Relaxed crystal structures

BaMgPF (P4/nmm), relaxed in PBE0:
{"group": "P4/nmm", "origin": 2, "cell": {"a": 4.31, "c": 9.536}, "sites": [["Ba", "2c", 0.25, 0.25, 0.34], ["Mg", "2a", 0.75, 0.25, 0], ["P", "2c", 0.25, 0.25, 0.8476], ["F", "2b", 0.75, 0.25, 0.5]]}

BaMg2O3 (C2/m), relaxed in r2SCAN:
{"group": "C2/m", "cell": {"a": 17.982, "b": 3.556, "c": 6.017, "beta": 90.6}, "sites": [["Ba", "4i", 0.5794, 0, 0.7661], ["Mg", "4i", 0.0742, 0, 0.2553], ["Mg", "4i", 0.7044, 0, 0.3911], ["O", "2a", 0, 0, 0], ["O", "2c", 0, 0, 0.5], ["O", "4i", 0.6193, 0, 0.1979], ["O", "4i", 0.1869, 0, 0.5508]]}

Ba2MgAsP (Cmc21), relaxed in r2SCAN:
{"group": "Cmc2_1", "cell": {"a": 4.556, "b": 17.268, "c": 8.045}, "sites": [["Ba", "4a", 0, 0.0414, 0], ["Ba", "4a", 0, 0.2009, 0.3217], ["Mg", "4a", 0, 0.4089, 0.139], ["As", "4a", 0, 0.1681, 0.712], ["P", "4a", 0, 0.4466, 0.8054]]}

Ba2MgAsP (C2/m), relaxed in r2SCAN:
{"group": "I2/m", "cell": {"a": 13.289, "b": 6.572, "c": 7.127, "beta": 88.59}, "sites": [["Ba", "4i", 0.3606, 0, 0.1712], ["Ba", "4i", 0.853, 0, 0.3222], ["Mg", "4g", 0, 0.2565, 0], ["As", "4i", 0.1099, 0, 0.2069], ["P", "4i", 0.6068, 0, 0.2869]]}

Ba2MgAsP (Cmc21), relaxed in r2SCAN:
{"group": "Cmc2_1", "cell": {"a": 4.526, "b": 17.129, "c": 8.187}, "sites": [["Ba", "4a", 0, 0.0441, 0], ["Ba", "4a", 0, 0.2066, 0.338], ["Mg", "4a", 0, 0.4058, 0.144], ["P", "4a", 0, 0.1661, 0.7135], ["As", "4a", 0, 0.4425, 0.8056]]}
